Relaxed crystal structures

ScAg2Sn (Fm-3m), relaxed in r2SCAN:
{"group": "Fm-3m", "cell": {"a": 6.773}, "sites": [["Sc", "4a", 0, 0, 0], ["Ag", "8c", 0.25, 0.25, 0.25], ["Sn", "4b", 0.5, 0.5, 0.5]]}

ScAg2Sn (Cmcm), relaxed in r2SCAN:
{"group": "Cmcm", "cell": {"a": 4.174, "b": 18.536, "c": 4.246}, "sites": [["Sc", "4c", 0, 0.1787, 0.25], ["Sn", "4c", 0, 0.3382, 0.25], ["Ag", "4c", 0, 0.9458, 0.25], ["Ag", "4c", 0, 0.5543, 0.25]]}

ScAg2Sn (P63/mmc), relaxed in r2SCAN:
{"group": "P6_3/mmc", "cell": {"a": 4.595, "c": 8.939}, "sites": [["Sc", "2c", "1/3", "2/3", 0.25], ["Sn", "2a", 0, 0, 0], ["Ag", "4f", "1/3", "2/3", 0.5979]]}

ScAg2Sn (Pnma), relaxed in r2SCAN:
{"group": "Pnma", "cell": {"a": 8.244, "b": 7.359, "c": 5.539}, "sites": [["Sc", "4c", 0.0587, 0.25, 0.1197], ["Ag", "8d", 0.2204, 0.0544, 0.5838], ["Sn", "4c", 0.4226, 0.25, 0.8828]]}

ScAg2Sn (P3m1), relaxed in r2SCAN:
{"group": "P3m1", "cell": {"a": 4.673, "c": 12.843}, "sites": [["Sc", "1a", 0, 0, 0], ["Ag", "1b", "1/3", "2/3", 0.0847], ["Sn", "1c", "2/3", "1/3", 0.1327], ["Sc", "1a", 0, 0, 0.2594], ["Ag", "1c", "2/3", "1/3", 0.3566], ["Sn", "1b", "1/3", "2/3", 0.404], ["Sc", "1a", 0, 0, 0.5255], ["Ag", "1b", "1/3", "2/3", 0.6224], ["Sn", "1c", "2/3", "1/3", 0.6766], ["Ag", "1a", 0, 0, 0.7701], ["Ag", "1b", "1/3", "2/3", 0.8591], ["Ag", "1c", "2/3", "1/3", 0.8985]]}

ScAg2Sn (P3m1), relaxed in r2SCAN:
{"group": "P3m1", "cell": {"a": 4.602, "c": 89.343}, "sites": [["Sc", "1c", "2/3", "1/3", 0], ["Ag", "1a", 0, 0, 0.0096], ["Sn", "1b", "1/3", "2/3", 0.0209], ["Sc", "1a", 0, 0, 0.0407], ["Ag", "1b", "1/3", "2/3", 0.0532], ["Sn", "1c", "2/3", "1/3", 0.0612], ["Sc", "1a", 0, 0, 0.0793], ["Ag", "1c", "2/3", "1/3", 0.0929], ["Sn", "1b", "1/3", "2/3", 0.1009], ["Sc", "1a", 0, 0, 0.1185], ["Ag", "1b", "1/3", "2/3", 0.1325], ["Sn", "1c", "2/3", "1/3", 0.1404], ["Sc", "1a", 0, 0, 0.158], ["Ag", "1c", "2/3", "1/3", 0.1721], ["Sn", "1b", "1/3", "2/3", 0.18], ["Sc", "1a", 0, 0, 0.1976], ["Ag", "1b", "1/3", "2/3", 0.2116], ["Sn", "1c", "2/3", "1/3", 0.2195], ["Sc", "1a", 0, 0, 0.2371], ["Ag", "1c", "2/3", "1/3", 0.2512], ["Sn", "1b", "1/3", "2/3", 0.2591], ["Sc", "1a", 0, 0, 0.2766], ["Ag", "1b", "1/3", "2/3", 0.2907], ["Sn", "1c", "2/3", "1/3", 0.2986], ["Sc", "1a", 0, 0, 0.3162], ["Ag", "1c", "2/3", "1/3", 0.3303], ["Sn", "1b", "1/3", "2/3", 0.3382], ["Sc", "1a", 0, 0, 0.3557], ["Ag", "1b", "1/3", "2/3", 0.3698], ["Sn", "1c", "2/3", "1/3", 0.3777], ["Sc", "1a", 0, 0, 0.3953], ["Ag", "1c", "2/3", "1/3", 0.4094], ["Sn", "1b", "1/3", "2/3", 0.4173], ["Sc", "1a", 0, 0, 0.4348], ["Ag", "1b", "1/3", "2/3", 0.4489], ["Sn", "1c", "2/3", "1/3", 0.4568], ["Sc", "1a", 0, 0, 0.4744], ["Ag", "1c", "2/3", "1/3", 0.4885], ["Sn", "1b", "1/3", "2/3", 0.4964], ["Sc", "1a", 0, 0, 0.5139], ["Ag", "1b", "1/3", "2/3", 0.528], ["Sn", "1c", "2/3", "1/3", 0.5359], ["Sc", "1a", 0, 0, 0.5535], ["Ag", "1c", "2/3", "1/3", 0.5676], ["Sn", "1b", "1/3", "2/3", 0.5755], ["Sc", "1a", 0, 0, 0.593], ["Ag", "1b", "1/3", "2/3", 0.6071], ["Sn", "1c", "2/3", "1/3", 0.615], ["Sc", "1a", 0, 0, 0.6325], ["Ag", "1c", "2/3", "1/3", 0.6467], ["Sn", "1b", "1/3", "2/3", 0.6545], ["Sc", "1a", 0, 0, 0.672], ["Ag", "1b", "1/3", "2/3", 0.6862], ["Sn", "1c", "2/3", "1/3", 0.694], ["Sc", "1a", 0, 0, 0.7115], ["Ag", "1c", "2/3", "1/3", 0.7257], ["Sn", "1b", "1/3", "2/3", 0.7335], ["Sc", "1a", 0, 0, 0.7511], ["Ag", "1b", "1/3", "2/3", 0.7649], ["Sn", "1c", "2/3", "1/3", 0.7734], ["Ag", "1a", 0, 0, 0.7863], ["Ag", "1b", "1/3", "2/3", 0.7976], ["Ag", "1c", "2/3", "1/3", 0.807], ["Ag", "1a", 0, 0, 0.8182], ["Ag", "1b", "1/3", "2/3", 0.8289], ["Ag", "1c", "2/3", "1/3", 0.8392], ["Ag", "1a", 0, 0, 0.8499], ["Ag", "1b", "1/3", "2/3", 0.8604], ["Ag", "1c", "2/3", "1/3", 0.8709], ["Ag", "1a", 0, 0, 0.8817], ["Ag", "1b", "1/3", "2/3", 0.8921], ["Ag", "1c", "2/3", "1/3", 0.9027], ["Ag", "1a", 0, 0, 0.9134], ["Ag", "1b", "1/3", "2/3", 0.9237], ["Ag", "1c", "2/3", "1/3", 0.9346], ["Ag", "1a", 0, 0, 0.9453], ["Ag", "1b", "1/3", "2/3", 0.9552], ["Ag", "1c", "2/3", "1/3", 0.9665], ["Ag", "1a", 0, 0, 0.9778], ["Ag", "1b", "1/3", "2/3", 0.9864]]}

ScAg2Sn (P3m1), relaxed in r2SCAN:
{"group": "P3m1", "cell": {"a": 4.593, "c": 80.776}, "sites": [["Sn", "1b", "1/3", "2/3", 0], ["Sc", "1a", 0, 0, 0.018], ["Ag", "1b", "1/3", "2/3", 0.0352], ["Sn", "1c", "2/3", "1/3", 0.043], ["Sc", "1a", 0, 0, 0.0625], ["Ag", "1c", "2/3", "1/3", 0.078], ["Sn", "1b", "1/3", "2/3", 0.0868], ["Sc", "1a", 0, 0, 0.1063], ["Ag", "1b", "1/3", "2/3", 0.1218], ["Sn", "1c", "2/3", "1/3", 0.1306], ["Sc", "1a", 0, 0, 0.1501], ["Ag", "1c", "2/3", "1/3", 0.1656], ["Sn", "1b", "1/3", "2/3", 0.1744], ["Sc", "1a", 0, 0, 0.1939], ["Ag", "1b", "1/3", "2/3", 0.2094], ["Sn", "1c", "2/3", "1/3", 0.2183], ["Sc", "1a", 0, 0, 0.2377], ["Ag", "1c", "2/3", "1/3", 0.2533], ["Sn", "1b", "1/3", "2/3", 0.2621], ["Sc", "1a", 0, 0, 0.2815], ["Ag", "1b", "1/3", "2/3", 0.2971], ["Sn", "1c", "2/3", "1/3", 0.3059], ["Sc", "1a", 0, 0, 0.3253], ["Ag", "1c", "2/3", "1/3", 0.3409], ["Sn", "1b", "1/3", "2/3", 0.3497], ["Sc", "1a", 0, 0, 0.3691], ["Ag", "1b", "1/3", "2/3", 0.3847], ["Sn", "1c", "2/3", "1/3", 0.3935], ["Sc", "1a", 0, 0, 0.4129], ["Ag", "1c", "2/3", "1/3", 0.4285], ["Sn", "1b", "1/3", "2/3", 0.4373], ["Sc", "1a", 0, 0, 0.4567], ["Ag", "1b", "1/3", "2/3", 0.4723], ["Sn", "1c", "2/3", "1/3", 0.4811], ["Sc", "1a", 0, 0, 0.5005], ["Ag", "1c", "2/3", "1/3", 0.5161], ["Sn", "1b", "1/3", "2/3", 0.5249], ["Sc", "1a", 0, 0, 0.5443], ["Ag", "1b", "1/3", "2/3", 0.5599], ["Sn", "1c", "2/3", "1/3", 0.5687], ["Sc", "1a", 0, 0, 0.5881], ["Ag", "1c", "2/3", "1/3", 0.6037], ["Sn", "1b", "1/3", "2/3", 0.6125], ["Sc", "1a", 0, 0, 0.6319], ["Ag", "1b", "1/3", "2/3", 0.6475], ["Sn", "1c", "2/3", "1/3", 0.6563], ["Sc", "1a", 0, 0, 0.6756], ["Ag", "1c", "2/3", "1/3", 0.6913], ["Sn", "1b", "1/3", "2/3", 0.7001], ["Sc", "1a", 0, 0, 0.7192], ["Ag", "1b", "1/3", "2/3", 0.7352], ["Sn", "1c", "2/3", "1/3", 0.744], ["Sc", "1a", 0, 0, 0.7629], ["Ag", "1c", "2/3", "1/3", 0.7787], ["Ag", "1b", "1/3", "2/3", 0.7882], ["Ag", "1a", 0, 0, 0.8], ["Ag", "1c", "2/3", "1/3", 0.8131], ["Ag", "1b", "1/3", "2/3", 0.8243], ["Ag", "1a", 0, 0, 0.8357], ["Ag", "1c", "2/3", "1/3", 0.8479], ["Ag", "1b", "1/3", "2/3", 0.8596], ["Ag", "1a", 0, 0, 0.8712], ["Ag", "1c", "2/3", "1/3", 0.8829], ["Ag", "1b", "1/3", "2/3", 0.8947], ["Ag", "1a", 0, 0, 0.9068], ["Ag", "1c", "2/3", "1/3", 0.9182], ["Ag", "1b", "1/3", "2/3", 0.9297], ["Ag", "1a", 0, 0, 0.9421], ["Ag", "1c", "2/3", "1/3", 0.9538], ["Ag", "1b", "1/3", "2/3", 0.9645], ["Ag", "1a", 0, 0, 0.9776], ["Ag", "1c", "2/3", "1/3", 0.9906]]}

ScAgSn (P4/nmm), no spin, relaxed in r2SCAN:
{"group": "P4/nmm", "origin": 2, "cell": {"a": 4.261, "c": 7.133}, "sites": [["Ag", "2a", 0.75, 0.25, 0], ["Sn", "2c", 0.25, 0.25, 0.2718], ["Sc", "2c", 0.25, 0.25, 0.6846]]}

ScAg2Sn (P4/nmm), relaxed in r2SCAN:
{"group": "P4/nmm", "origin": 2, "cell": {"a": 4.243, "c": 91.112}, "sites": [["Ag", "2b", 0.75, 0.25, 0.5], ["Ag", "4f", 0.75, 0.25, 0.0214], ["Ag", "4f", 0.75, 0.25, 0.0642], ["Ag", "4f", 0.75, 0.25, 0.1071], ["Ag", "4f", 0.75, 0.25, 0.1859], ["Ag", "4f", 0.75, 0.25, 0.2645], ["Ag", "4f", 0.75, 0.25, 0.343], ["Ag", "4f", 0.75, 0.25, 0.4215], ["Ag", "2c", 0.25, 0.25, 0], ["Ag", "2c", 0.25, 0.25, 0.0428], ["Ag", "2c", 0.25, 0.25, 0.0855], ["Ag", "2c", 0.25, 0.25, 0.9145], ["Ag", "2c", 0.25, 0.25, 0.9572], ["Sn", "2c", 0.25, 0.25, 0.1287], ["Sn", "2c", 0.25, 0.25, 0.2073], ["Sn", "2c", 0.25, 0.25, 0.2858], ["Sn", "2c", 0.25, 0.25, 0.3643], ["Sn", "2c", 0.25, 0.25, 0.4429], ["Sn", "2c", 0.25, 0.25, 0.5214], ["Sn", "2c", 0.25, 0.25, 0.5999], ["Sn", "2c", 0.25, 0.25, 0.6784], ["Sn", "2c", 0.25, 0.25, 0.7569], ["Sn", "2c", 0.25, 0.25, 0.8354], ["Sc", "2c", 0.25, 0.25, 0.161], ["Sc", "2c", 0.25, 0.25, 0.2396], ["Sc", "2c", 0.25, 0.25, 0.3181], ["Sc", "2c", 0.25, 0.25, 0.3966], ["Sc", "2c", 0.25, 0.25, 0.4752], ["Sc", "2c", 0.25, 0.25, 0.5537], ["Sc", "2c", 0.25, 0.25, 0.6322], ["Sc", "2c", 0.25, 0.25, 0.7107], ["Sc", "2c", 0.25, 0.25, 0.7892], ["Sc", "2c", 0.25, 0.25, 0.8678]]}

ScAg2Sn (Cmcm), relaxed in r2SCAN:
{"group": "Cmcm", "cell": {"a": 4.227, "b": 54.858, "c": 4.246}, "sites": [["Sc", "4c", 0, 0.0954, 0.25], ["Sc", "4c", 0, 0.226, 0.25], ["Sc", "4c", 0, 0.357, 0.25], ["Ag", "4c", 0, 0.0176, 0.25], ["Ag", "4c", 0, 0.4822, 0.25], ["Ag", "4c", 0, 0.5535, 0.25], ["Ag", "4c", 0, 0.6847, 0.25], ["Ag", "4c", 0, 0.8154, 0.25], ["Ag", "4c", 0, 0.9465, 0.25], ["Sn", "4c", 0, 0.1492, 0.25], ["Sn", "4c", 0, 0.2798, 0.25], ["Sn", "4c", 0, 0.4104, 0.25]]}
